Relaxed structures from a DFT study of a vacancy of O at the 180° domain wall on (11-20) in R3c LiNbO3

They can include metastable forms and reference structures, such as a clean host or a free molecule. Learned potentials proposed many of the starting structures, and made any amorphous part.

The defect with the wall at one place (Li44Nb44O131, charge +2), relaxed in r2SCAN+rVV10:
219
Lattice="9.2254 2.9541 0 -9.2254 5.9081 0 4.6119 1.4767 28.1051" pbc="T T T"
O -1.524 2.216 0.288
O 3.115 4.86 0.331
O -6.134 5.177 0.293
O -1.487 7.812 0.343
O 3.19 2.008 0.63
O -1.423 4.958 0.625
Nb -2.786 3.505 1.319
Li 0.233 3.539 1.325
Nb 4.137 3.492 1.282
Li 7.105 3.544 1.314
Nb -0.465 6.428 1.292
Nb -7.397 6.451 1.319
Li -4.392 6.499 1.335
Li 2.501 6.497 1.311
O 5.506 4.954 1.949
O 0.895 7.904 1.951
O 5.499 2.249 2.199
O 0.891 5.199 2.198
O 0.895 1.901 2.258
O -3.718 4.856 2.261
O -1.4 3.378 2.822
O -6.012 6.327 2.825
O 3.203 3.723 2.917
O -1.411 6.676 2.919
O 7.809 3.487 3.166
O 3.2 6.44 3.169
Nb -0.52 2.025 3.841
Li 2.499 2.056 3.816
Li -2.121 5.011 3.829
Li 4.781 4.985 3.845
Li 0.16 7.936 3.837
Nb -5.129 4.974 3.85
Nb 1.798 4.987 3.87
Nb -2.821 7.944 3.86
O 0.887 3.478 4.5
O -3.725 6.434 4.5
O 0.883 0.766 4.727
O -3.724 3.728 4.74
O 5.511 3.386 4.823
O 0.9 6.341 4.82
O 3.211 4.867 5.38
O -1.4 7.825 5.378
O -1.433 2.248 5.476
O -6.043 5.205 5.484
O 3.178 2.008 5.712
O -1.43 4.965 5.717
Nb 1.764 0.567 6.382
Nb -2.835 3.514 6.403
Nb 4.08 3.5 6.392
Li 7.064 3.504 6.378
Li 0.176 3.558 6.397
Li -4.423 6.511 6.385
Nb -0.534 6.464 6.387
Li 2.455 6.461 6.379
O 5.471 4.985 7.052
O 0.862 7.942 7.051
O 5.477 2.279 7.287
O 0.87 5.237 7.285
O 0.862 1.918 7.384
O -3.749 4.871 7.396
O -1.444 3.417 7.954
O 3.136 3.76 8.005
O -6.065 6.386 7.955
O -1.48 6.714 8.002
O 7.757 3.516 8.261
O 3.149 6.476 8.264
Nb -0.517 2.041 8.913
Li 2.465 2.118 8.895
Nb -5.152 5.028 8.893
Li -2.126 5.068 8.876
Li 4.714 5.055 8.902
Li 0.125 8.017 8.915
Nb 6.391 2.067 8.979
Nb 1.772 5.026 8.971
O 0.828 3.528 9.583
O -3.786 6.473 9.586
O 5.334 3.426 9.876
O 9.945 3.749 9.919
O 0.716 6.378 9.872
O 5.33 6.681 9.918
O 3.051 4.87 10.51
O -1.568 7.819 10.503
O 7.666 5.187 10.561
O 3.057 8.146 10.554
O 2.94 2.131 10.848
O -1.679 5.078 10.845
Nb -2.659 3.578 11.396
Li 8.259 3.529 11.508
Li 1.321 3.563 11.53
Nb 4.296 3.612 11.508
Nb -7.226 6.536 11.457
Li -3.319 6.512 11.548
Nb -0.323 6.55 11.51
Li 3.602 6.5 11.526
O 0.614 8.055 12.149
O 5.235 5.102 12.178
O 0.631 1.914 12.426
O -3.978 4.854 12.433
O 5.204 2.243 12.479
O 0.597 5.195 12.473
O 2.901 3.745 13.035
O -1.715 6.701 13.032
O -1.723 3.402 13.157
O -6.338 6.328 13.155
O 7.516 3.639 13.372
O 2.9 6.595 13.396
Li 3.613 2.111 14.007
Nb 6.613 2.148 14.034
Li -1.046 5.104 14.048
Nb 2.004 5.085 14.046
Nb 8.844 5.193 13.969
Li 1.297 8.01 13.983
Nb 4.313 8.055 14.043
Li 5.876 5.116 14.068
O 0.585 3.648 14.724
O -4.029 6.606 14.716
O 5.201 3.415 14.944
O 0.578 6.364 14.937
O 9.755 3.728 15.003
O 5.167 6.715 15.087
O 7.485 5.228 15.628
O 2.894 4.891 15.684
O -1.733 7.835 15.688
O 2.874 8.189 15.657
O 2.854 2.192 15.9
O -1.734 5.126 15.959
Nb 11.069 3.654 16.386
Li 1.301 3.647 16.629
Nb 4.308 3.59 16.595
Li 8.118 3.607 16.612
Li 3.626 6.534 16.589
Li -3.278 6.564 16.585
Nb -0.299 6.563 16.593
Nb 6.601 6.559 16.613
O 5.193 5.103 17.277
O 0.576 8.093 17.27
O 9.757 4.912 17.501
O 5.164 2.246 17.586
O 0.592 5.249 17.591
O 5.163 7.836 17.574
O 2.86 3.793 18.14
O -1.729 6.686 18.16
O 2.825 9.542 18.224
O 7.455 6.355 18.292
O 7.492 3.614 18.523
O 2.952 6.644 18.542
Nb 3.999 8.355 18.951
Li 6.055 4.871 19.052
Li 3.571 2.335 19.175
Li -1.042 5.082 19.171
Nb 2.004 5.113 19.182
Nb 8.924 5.1 19.168
Nb -2.613 7.985 19.187
Li 0.97 8.028 19.179
O 0.612 3.642 19.829
O -4.018 6.531 19.847
O 5.172 3.375 20.037
O 0.56 6.336 20.059
O 9.786 3.751 20.168
O 7.431 5.253 20.713
O 2.953 8.154 20.706
O 2.937 4.915 20.788
O -1.695 7.818 20.803
O 2.897 2.166 21.046
O -1.753 5.079 21.047
Li 1.338 3.56 21.744
Nb 4.342 3.571 21.735
Li 8.233 3.599 21.699
Li -3.311 6.48 21.716
Nb 2.029 9.505 21.735
Nb -0.286 6.513 21.763
Li 3.49 6.558 21.805
Nb 6.737 6.542 21.919
O 5.252 5.142 22.285
O 0.652 8.02 22.368
O 5.192 7.722 22.536
O 9.851 4.831 22.645
O 5.252 2.253 22.678
O 0.619 5.17 22.697
O 2.941 3.727 23.247
O -1.69 6.66 23.26
O 2.974 9.286 23.329
O 7.652 6.397 23.468
O 7.551 3.639 23.601
O 2.918 6.57 23.627
Li 3.692 2.115 24.273
Nb 2.053 5.045 24.316
Li -0.89 5.124 24.327
Li 1.361 7.918 24.295
Nb -2.548 8.03 24.296
Nb 4.354 7.976 24.302
Li 5.95 4.958 24.366
Nb 9.023 4.989 24.361
O -3.926 6.516 24.887
O 0.72 3.544 24.967
O 5.263 3.302 25.169
O 0.645 6.258 25.177
O 5.298 6.635 25.237
O 9.917 3.633 25.276
O 7.602 5.139 25.84
O 3.012 8.11 25.821
O 3.029 4.818 25.894
O -1.593 7.773 25.885
O 12.226 5.042 26.146
O 7.604 8.011 26.152
Li 1.409 3.483 26.841
Li 8.278 3.505 26.818
Li -3.223 6.438 26.802
Li 3.687 6.471 26.8
Nb 6.672 6.53 26.836
Nb 4.356 3.524 26.896
Nb -0.252 6.486 26.899
Nb 2.075 9.476 26.861
O 5.327 5.026 27.461
O 0.725 7.975 27.48
O 5.428 2.176 27.76
O 10.042 4.794 27.792
O 0.81 5.131 27.764
O 5.417 7.749 27.785

The defect with the wall at one place (Li44Nb44O131, charge +2), relaxed in r2SCAN+rVV10:
219
Lattice="9.2254 2.9541 0 -9.2254 5.9081 0 4.6119 1.4767 28.1051" pbc="T T T"
O -1.596 2.295 0.303
O 3.014 4.926 0.341
O -6.208 5.249 0.305
O -1.596 7.88 0.343
O 3.107 2.074 0.629
O -1.509 5.029 0.624
Nb 4.071 3.57 1.217
Nb -0.54 6.518 1.215
Nb 1.762 0.577 1.275
Nb -2.856 3.537 1.275
Li 0.146 3.588 1.3
Li 7.026 3.616 1.277
Li -4.473 6.535 1.312
Li 2.427 6.568 1.289
O 5.439 5.004 1.954
O 0.828 7.956 1.951
O 5.405 2.284 2.206
O 0.798 5.24 2.204
O 0.832 1.955 2.263
O -3.78 4.897 2.279
O -1.471 3.439 2.829
O -6.08 6.378 2.833
O 3.155 3.791 2.926
O -1.451 6.745 2.928
O 7.727 3.545 3.152
O 3.132 6.488 3.175
Nb 6.367 2.044 3.793
Nb -0.572 2.081 3.778
Li 2.458 2.115 3.763
Nb -5.178 5.03 3.806
Nb 1.746 4.993 3.801
Li 4.737 5.002 3.817
Li -2.164 5.068 3.813
Li 0.115 7.937 3.796
O 0.852 3.499 4.497
O -3.743 6.451 4.491
O 0.81 0.758 4.689
O 5.488 3.394 4.843
O -3.785 3.743 4.78
O 0.873 6.36 4.833
O 3.174 4.896 5.399
O -1.434 7.857 5.398
O -1.445 2.282 5.474
O -6.034 5.257 5.501
O 3.139 2.026 5.682
O -1.468 4.994 5.749
Nb 1.702 0.599 6.303
Nb 4.054 3.533 6.312
Li -4.453 6.497 6.303
Nb -0.533 6.512 6.326
Nb -2.851 3.492 6.375
Li 0.148 3.549 6.376
Li 7.063 3.546 6.355
Li 2.474 6.519 6.359
O 0.896 7.941 7.046
O 5.501 4.935 7.059
O 0.837 1.923 7.348
O 5.465 2.196 7.302
O 0.893 5.221 7.29
O -3.718 4.789 7.516
O -6.103 6.472 7.943
O -1.419 3.401 7.968
O 3.202 3.733 8.009
O -1.384 6.713 8.033
O 7.776 3.489 8.292
O 3.256 6.464 8.313
Li 4.658 4.769 8.833
Nb -5.233 5.17 8.836
Nb -0.539 2.047 8.917
Li 2.421 2.143 8.946
Nb 1.788 5.023 8.91
Li -1.974 5.077 8.868
Nb -2.836 7.912 8.903
Li 0.161 7.949 8.931
O 0.917 3.49 9.583
O -3.696 6.334 9.598
O 5.525 3.347 9.917
O 10.099 3.736 9.861
O 0.898 6.332 9.935
O 3.264 4.879 10.478
O -1.41 7.786 10.51
O 7.745 5.258 10.57
O 3.243 8.138 10.565
O 3.197 2.023 10.825
O -1.466 4.939 10.82
Li 0.46 3.515 11.479
Nb 4.113 3.527 11.48
Li 7.087 3.503 11.452
Li -4.41 6.445 11.497
Nb -0.518 6.469 11.488
Li 2.53 6.476 11.485
Nb 1.793 9.426 11.501
Nb -2.526 3.502 11.865
O 5.547 4.996 12.121
O 0.906 7.9 12.145
O 5.531 2.263 12.395
O -3.709 4.847 12.421
O 0.909 5.182 12.41
O 0.906 1.903 12.487
O -5.995 6.328 13.033
O 3.224 3.726 13.133
O -1.383 6.681 13.148
O -1.339 3.464 13.239
O 7.817 3.517 13.363
O 3.21 6.431 13.392
Li 2.592 2.034 14.034
Nb 6.418 2.068 14.047
Nb 1.801 4.977 14.068
Li 4.781 5.015 14.081
Li 0.23 7.874 14.052
Nb 4.103 7.937 14.052
Nb 8.855 4.832 14.206
Li -2.12 5.112 14.203
O 0.924 3.459 14.734
O -3.697 6.448 14.682
O 10.142 3.667 14.954
O 5.535 6.709 14.95
O 5.511 3.384 15.056
O 0.904 6.315 15.068
O 3.214 4.87 15.613
O -1.4 7.83 15.612
O 7.799 5.191 15.706
O 3.189 8.179 15.679
O 3.181 2.016 15.926
O -1.419 4.976 15.982
Nb 4.117 3.513 16.617
Li 7.079 3.542 16.592
Li 0.167 3.607 16.612
Li -4.366 6.53 16.569
Nb -0.482 6.491 16.625
Li 2.518 6.509 16.557
Nb 6.423 6.494 16.652
Nb 1.892 9.453 16.748
O 5.472 4.989 17.255
O 0.882 7.95 17.262
O 9.984 4.883 17.541
O 5.373 2.257 17.583
O 0.765 5.221 17.599
O 5.362 7.834 17.557
O 3.077 3.698 18.229
O 7.697 6.322 18.193
O -1.529 6.66 18.236
O 3.095 9.311 18.208
O 7.589 3.594 18.525
O 2.983 6.56 18.521
Li 3.707 2.078 19.223
Li -0.94 5.013 19.2
Li 5.962 4.999 19.215
Nb 2.025 5.069 19.15
Nb 8.939 5.075 19.198
Nb -2.587 8.017 19.16
Li 1.311 7.956 19.247
Nb 4.361 7.983 19.233
O 0.669 3.601 19.841
O -3.947 6.545 19.846
O 5.276 3.353 20.097
O 0.669 6.308 20.105
O 9.869 3.7 20.15
O 5.27 6.629 20.152
O 7.566 5.197 20.726
O 2.951 8.151 20.711
O 2.952 4.844 20.816
O -1.667 7.794 20.819
O 2.95 2.133 21.056
O -1.667 5.081 21.058
Li 1.362 3.6 21.735
Nb 4.344 3.604 21.738
Li 8.257 3.561 21.716
Nb -0.269 6.55 21.742
Li 3.627 6.512 21.736
Nb 6.669 6.546 21.743
Li -3.253 6.55 21.742
Nb 2.037 9.51 21.714
O 5.255 5.1 22.397
O 0.636 8.052 22.39
O 9.86 4.858 22.631
O 5.242 7.805 22.623
O 5.22 2.241 22.72
O 0.605 5.189 22.724
O 2.918 3.726 23.277
O -1.698 6.68 23.279
O 7.556 6.35 23.385
O 2.935 9.293 23.364
O 7.543 3.634 23.605
O 2.927 6.583 23.607
Li 3.653 2.129 24.271
Nb 6.638 2.131 24.26
Li 5.93 5.041 24.301
Li -0.954 5.089 24.28
Nb 2.027 5.079 24.264
Nb 8.956 5.076 24.279
Li 1.326 7.997 24.288
Nb 4.334 8.039 24.269
O 0.633 3.612 24.945
O -3.985 6.569 24.936
O 5.23 3.371 25.185
O 0.617 6.326 25.185
O 9.836 3.72 25.282
O 5.222 6.681 25.279
O 7.54 5.2 25.844
O 2.927 8.156 25.842
O 2.948 4.857 25.904
O -1.666 7.812 25.903
O 12.155 5.101 26.152
O 7.542 8.058 26.153
Li 1.337 3.553 26.806
Nb 4.298 3.603 26.845
Li 8.212 3.56 26.783
Nb 11.223 3.605 26.797
Li -3.278 6.507 26.8
Li 3.604 6.515 26.777
Nb -0.314 6.563 26.84
Nb 6.606 6.561 26.791
O 5.252 5.09 27.477
O 0.64 8.044 27.482
O 5.331 2.234 27.765
O 9.958 4.876 27.811
O 0.715 5.191 27.766
O 5.343 7.83 27.808

The defect with the wall at one place (Li44Nb44O131, charge +2), relaxed in r2SCAN+rVV10:
219
Lattice="9.2254 2.9541 0 -9.2254 5.9081 0 4.6119 1.4767 28.1051" pbc="T T T"
O -1.566 2.266 0.3
O 3.053 4.901 0.342
O -6.179 5.221 0.299
O -1.56 7.856 0.342
O 3.134 2.048 0.626
O -1.478 5.003 0.628
Nb 4.097 3.534 1.24
Nb -0.516 6.491 1.238
Nb -2.824 3.517 1.296
Li 0.175 3.566 1.317
Li 7.057 3.587 1.294
Nb -7.441 6.474 1.291
Li -4.434 6.522 1.314
Li 2.443 6.541 1.288
O 5.465 4.984 1.955
O 0.851 7.939 1.955
O 5.438 2.271 2.208
O 0.824 5.225 2.204
O 0.853 1.928 2.268
O -3.759 4.884 2.269
O -1.442 3.409 2.83
O -6.057 6.37 2.828
O 3.17 3.77 2.923
O -1.445 6.722 2.922
O 7.763 3.521 3.168
O 3.144 6.48 3.161
Nb -0.548 2.053 3.816
Li 2.465 2.096 3.803
Nb -5.168 5.014 3.807
Li -2.144 5.049 3.792
Nb 1.763 4.995 3.82
Li 4.742 4.985 3.814
Nb -2.848 7.941 3.826
Li 0.132 7.945 3.825
O 0.866 3.496 4.497
O -3.751 6.447 4.503
O 0.845 0.782 4.744
O -3.777 3.728 4.727
O 5.493 3.401 4.834
O 0.875 6.352 4.832
O 3.185 4.894 5.386
O -1.427 7.841 5.389
O -1.447 2.285 5.485
O -6.06 5.234 5.481
O 3.153 2.031 5.72
O -1.469 4.984 5.708
Nb -2.874 3.526 6.346
Nb 4.072 3.536 6.339
Li 7.053 3.534 6.349
Nb -0.543 6.478 6.347
Nb 1.756 0.562 6.37
Li 0.175 3.566 6.355
Li -4.461 6.507 6.379
Li 2.437 6.486 6.366
O 0.851 7.944 7.049
O 5.469 4.995 7.052
O 5.459 2.27 7.294
O 0.85 5.23 7.295
O 0.843 1.93 7.39
O -3.771 4.873 7.399
O -1.477 3.466 7.958
O 3.145 3.775 8.001
O -6.077 6.378 7.976
O -1.465 6.73 8.01
O 7.735 3.542 8.257
O 3.137 6.481 8.276
Nb -0.569 2.11 8.846
Li 2.495 2.135 8.83
Nb 6.389 2.05 8.93
Nb -5.138 5.015 8.9
Nb 1.791 4.991 8.941
Li -2.149 5.089 8.896
Li 4.74 5.055 8.912
Li 0.077 7.971 8.861
O 0.824 3.507 9.583
O -3.773 6.473 9.594
O 5.35 3.413 9.875
O 9.925 3.696 9.854
O 0.737 6.37 9.872
O 5.315 6.702 9.966
O 3.056 4.848 10.51
O 7.671 5.199 10.546
O -1.548 7.809 10.521
O 3.061 8.152 10.595
O 2.914 2.125 10.821
O -1.668 5.077 10.875
Nb 1.876 0.627 11.288
Li 8.125 3.541 11.529
Nb -2.629 3.563 11.46
Li 1.317 3.575 11.54
Nb 4.298 3.573 11.48
Li -3.268 6.498 11.525
Li 3.674 6.46 11.501
Nb -0.303 6.558 11.469
O 5.252 5.06 12.169
O 0.657 8.053 12.177
O 0.607 1.894 12.4
O 5.203 2.214 12.484
O -3.982 4.833 12.506
O 0.631 5.22 12.488
O 2.898 3.766 13.025
O -1.688 6.67 13.046
O -6.338 6.542 13.139
O -1.728 3.339 13.174
O 7.53 3.582 13.416
O 3.015 6.599 13.449
Li 6.097 4.86 13.932
Nb 4.047 8.314 13.867
Li -1.03 5.038 14.039
Nb 2.005 5.095 14.044
Nb 8.938 5.096 14.035
Li 3.598 2.294 14.054
Nb -2.605 7.966 14.06
Li 0.994 8.031 14.084
O 0.623 3.628 14.714
O -3.99 6.515 14.756
O 5.196 3.368 14.925
O 0.587 6.335 14.954
O 9.793 3.742 15.071
O 7.451 5.239 15.616
O 2.967 8.136 15.606
O 2.904 4.877 15.684
O -1.7 7.801 15.697
O 2.914 2.157 15.934
O -1.743 5.073 15.933
Li 1.338 3.58 16.615
Nb 4.333 3.576 16.596
Li 8.231 3.587 16.582
Li -3.297 6.5 16.609
Nb -0.287 6.518 16.635
Nb 2.028 9.496 16.607
Li 3.477 6.522 16.701
Nb 6.738 6.532 16.792
O 5.216 5.179 17.13
O 0.637 8.028 17.255
O 5.2 7.751 17.431
O 9.858 4.85 17.536
O 5.241 2.28 17.576
O 0.606 5.181 17.596
O 2.943 3.74 18.159
O -1.697 6.671 18.165
O 2.943 9.291 18.221
O 7.622 6.395 18.357
O 7.53 3.658 18.5
O 2.898 6.585 18.529
Li 3.663 2.106 19.167
Nb 2.042 5.038 19.202
Nb 9.02 4.996 19.229
Li -0.916 5.114 19.23
Li 1.358 7.947 19.169
Nb -2.558 8.025 19.18
Nb 4.357 7.984 19.165
Li 5.954 4.993 19.253
O -3.972 6.556 19.777
O 0.674 3.578 19.857
O 5.227 3.354 20.067
O 0.606 6.303 20.073
O 5.264 6.657 20.116
O 9.883 3.648 20.156
O 7.566 5.178 20.737
O 2.978 8.147 20.721
O 2.958 4.866 20.813
O -1.663 7.822 20.799
O 2.934 2.128 21.057
O -1.686 5.095 21.063
Li -3.257 6.5 21.729
Li 3.675 6.526 21.736
Nb 6.683 6.527 21.741
Nb 2.082 9.47 21.746
Li 1.365 3.543 21.765
Nb 4.359 3.558 21.752
Li 8.274 3.563 21.758
Nb -0.249 6.517 21.759
O 5.263 5.081 22.372
O 0.659 8.03 22.39
O 9.861 4.821 22.629
O 5.243 7.779 22.626
O 5.245 2.211 22.701
O 0.631 5.166 22.705
O 2.934 3.715 23.267
O -1.678 6.673 23.266
O 7.577 6.34 23.373
O 2.967 9.292 23.383
O 7.549 3.62 23.612
O 2.941 6.572 23.608
Li 3.671 2.12 24.292
Li 5.952 5.013 24.3
Li -0.941 5.073 24.29
Nb 2.051 5.069 24.284
Nb 8.975 5.052 24.289
Nb -2.564 8.021 24.285
Li 1.338 7.968 24.309
Nb 4.363 8.004 24.292
O 0.662 3.59 24.937
O -3.949 6.543 24.939
O 5.245 3.339 25.178
O 0.635 6.293 25.18
O 9.862 3.698 25.281
O 5.251 6.649 25.28
O 7.566 5.18 25.842
O 2.953 8.133 25.843
O 2.985 4.84 25.901
O -1.628 7.793 25.9
O 12.179 5.082 26.154
O 7.567 8.035 26.154
Li 1.36 3.519 26.814
Li 8.252 3.542 26.79
Li -3.25 6.472 26.813
Li 3.638 6.497 26.793
Nb 6.637 6.539 26.812
Nb 2.023 9.495 26.811
Nb 4.326 3.572 26.863
Nb -0.285 6.523 26.865
O 5.284 5.06 27.48
O 0.672 8.014 27.479
O 5.366 2.207 27.763
O 9.985 4.844 27.809
O 0.755 5.162 27.766
O 5.372 7.798 27.807

The defect with the wall at one place (Li44Nb44O131, charge +2), relaxed in r2SCAN+rVV10:
219
Lattice="9.2254 2.9541 0 -9.2254 5.9081 0 4.6119 1.4767 28.1051" pbc="T T T"
O -1.558 2.262 0.295
O 3.053 4.903 0.345
O -6.172 5.215 0.295
O -1.559 7.857 0.346
O 3.138 2.049 0.625
O -1.473 5.003 0.627
Nb 4.094 3.539 1.242
Nb -0.514 6.493 1.237
Nb -2.822 3.524 1.303
Li 0.171 3.566 1.318
Li 7.057 3.591 1.293
Nb -7.435 6.477 1.301
Li -4.442 6.521 1.316
Li 2.448 6.544 1.293
O 5.47 4.981 1.952
O 0.856 7.936 1.954
O 5.434 2.27 2.21
O 0.821 5.225 2.208
O 0.857 1.929 2.26
O -3.754 4.885 2.26
O -1.436 3.409 2.822
O -6.05 6.367 2.821
O 3.174 3.772 2.929
O -1.442 6.728 2.929
O 7.757 3.52 3.169
O 3.144 6.473 3.166
Nb -0.551 2.051 3.821
Li 2.47 2.094 3.804
Nb -5.169 5.009 3.821
Li -2.138 5.046 3.798
Nb 1.755 4.998 3.823
Li 4.75 4.992 3.809
Nb -2.851 7.942 3.819
Li 0.143 7.946 3.819
O 0.867 3.494 4.497
O -3.749 6.449 4.5
O 0.847 0.777 4.727
O -3.769 3.729 4.721
O 5.483 3.397 4.844
O 0.867 6.347 4.842
O 3.173 4.903 5.408
O -1.441 7.856 5.407
O -1.447 2.288 5.472
O -6.056 5.238 5.47
O 3.156 2.039 5.726
O -1.464 4.994 5.715
Nb 4.069 3.553 6.338
Nb 1.732 0.597 6.376
Nb -2.884 3.55 6.363
Li 0.129 3.548 6.358
Li 7.057 3.568 6.351
Li -4.49 6.499 6.374
Nb -0.562 6.505 6.355
Li 2.436 6.528 6.361
O 0.867 7.935 7.043
O 5.478 4.99 7.054
O 5.457 2.257 7.303
O 0.851 5.211 7.304
O 0.85 1.94 7.367
O -3.772 4.885 7.379
O -1.462 3.45 7.938
O 3.175 3.759 8.039
O -6.065 6.368 7.954
O -1.432 6.713 8.043
O 7.749 3.527 8.258
O 3.152 6.474 8.288
Nb -0.61 2.105 8.904
Li 2.453 2.085 8.873
Nb 6.373 2.059 8.913
Nb -5.173 5.026 8.921
Li -2.202 5.034 8.935
Nb 1.78 4.967 8.898
Li 4.786 5.039 8.948
Li 0.123 7.967 8.878
O 0.847 3.498 9.599
O -3.746 6.461 9.593
O 10.031 3.723 9.792
O 0.879 6.361 9.937
O 5.446 6.73 9.89
O 5.471 3.393 9.96
O 3.171 4.9 10.512
O -1.439 7.856 10.516
O 7.73 5.25 10.556
O 3.148 8.236 10.613
O 3.104 2.051 10.8
O -1.481 4.994 10.847
Nb 4.072 3.535 11.45
Nb 10.927 3.563 11.386
Li -4.428 6.548 11.398
Nb -0.483 6.478 11.382
Li 2.493 6.53 11.443
Li 0.121 3.591 11.465
Li 7.092 3.58 11.452
Nb 6.344 6.511 11.555
O 5.456 4.976 12.168
O 0.854 7.986 12.154
O 0.701 1.935 12.414
O 5.324 2.229 12.481
O -3.92 4.865 12.53
O 0.788 5.256 12.466
O -1.559 3.373 13.083
O 3.043 3.747 13.091
O -6.196 6.567 13.102
O -1.46 6.684 13.116
O 7.583 3.542 13.438
O 3.111 6.543 13.443
Nb 3.991 8.267 13.947
Li 6.11 4.775 14.004
Nb 1.993 5.099 14.025
Nb -2.642 7.911 13.993
Li 0.292 7.973 14.022
Li 3.652 2.274 14.105
Li -0.99 5.016 14.079
Nb 8.925 5.102 14.061
O 0.666 3.608 14.725
O -3.933 6.452 14.739
O 5.244 3.314 14.963
O 0.64 6.308 14.988
O 9.8 3.719 15.062
O 7.441 5.259 15.563
O 3.003 8.116 15.638
O 2.933 4.848 15.695
O -1.652 7.768 15.666
O 2.936 2.126 15.936
O -1.711 5.055 15.933
Li 1.365 3.604 16.622
Nb 4.333 3.581 16.603
Li 8.179 3.562 16.562
Li -3.279 6.52 16.612
Nb 2.004 9.503 16.616
Nb -0.289 6.528 16.65
Li 3.454 6.487 16.705
Nb 6.735 6.547 16.802
O 5.246 5.163 17.142
O 0.647 8.025 17.276
O 5.222 7.748 17.433
O 9.866 4.848 17.53
O 5.237 2.271 17.594
O 0.608 5.178 17.614
O 2.945 3.726 18.167
O -1.699 6.665 18.167
O 2.944 9.277 18.217
O 7.633 6.394 18.353
O 7.534 3.653 18.493
O 2.91 6.574 18.533
Li 3.67 2.102 19.163
Nb 2.042 5.033 19.203
Nb 9.02 4.989 19.237
Li -0.907 5.116 19.231
Li 1.367 7.939 19.179
Nb -2.562 8.028 19.181
Nb 4.355 7.982 19.175
Li 5.951 4.988 19.254
O -3.969 6.548 19.785
O 0.677 3.566 19.862
O 5.233 3.351 20.072
O 0.612 6.298 20.079
O 5.267 6.653 20.114
O 9.889 3.643 20.153
O 7.571 5.174 20.731
O 2.982 8.142 20.722
O 2.958 4.86 20.817
O -1.66 7.819 20.797
O 2.939 2.121 21.057
O -1.682 5.09 21.062
Li -3.25 6.5 21.736
Li 3.674 6.519 21.74
Nb 6.685 6.526 21.744
Li 1.37 3.543 21.77
Nb 4.359 3.556 21.758
Li 8.272 3.556 21.763
Nb -0.249 6.515 21.765
Nb 2.085 9.469 21.753
O 5.268 5.078 22.372
O 0.664 8.028 22.391
O 9.866 4.816 22.628
O 5.248 7.774 22.627
O 5.246 2.209 22.702
O 0.632 5.163 22.707
O 2.936 3.712 23.267
O -1.677 6.673 23.264
O 7.583 6.337 23.371
O 2.974 9.291 23.384
O 7.552 3.619 23.613
O 2.944 6.571 23.609
Li 3.677 2.123 24.296
Li 5.951 5.006 24.302
Nb 8.979 5.049 24.291
Li -0.936 5.075 24.292
Nb 2.054 5.07 24.291
Nb -2.562 8.023 24.292
Li 1.338 7.961 24.314
Nb 4.367 8.001 24.296
O 0.668 3.584 24.939
O -3.942 6.537 24.941
O 5.249 3.333 25.178
O 0.639 6.287 25.18
O 9.867 3.694 25.281
O 5.255 6.645 25.28
O 7.572 5.178 25.843
O 2.958 8.131 25.844
O 2.993 4.837 25.9
O -1.62 7.79 25.899
O 12.183 5.078 26.155
O 7.57 8.031 26.154
Li 1.369 3.516 26.818
Li 8.256 3.538 26.793
Li -3.24 6.47 26.818
Li 3.641 6.492 26.795
Nb 6.639 6.537 26.812
Nb 2.024 9.494 26.813
Nb 4.331 3.564 26.875
Nb -0.281 6.517 26.874
O 5.29 5.058 27.48
O 0.677 8.011 27.48
O 5.377 2.202 27.762
O 9.987 4.841 27.81
O 0.765 5.156 27.763
O 5.373 7.797 27.809
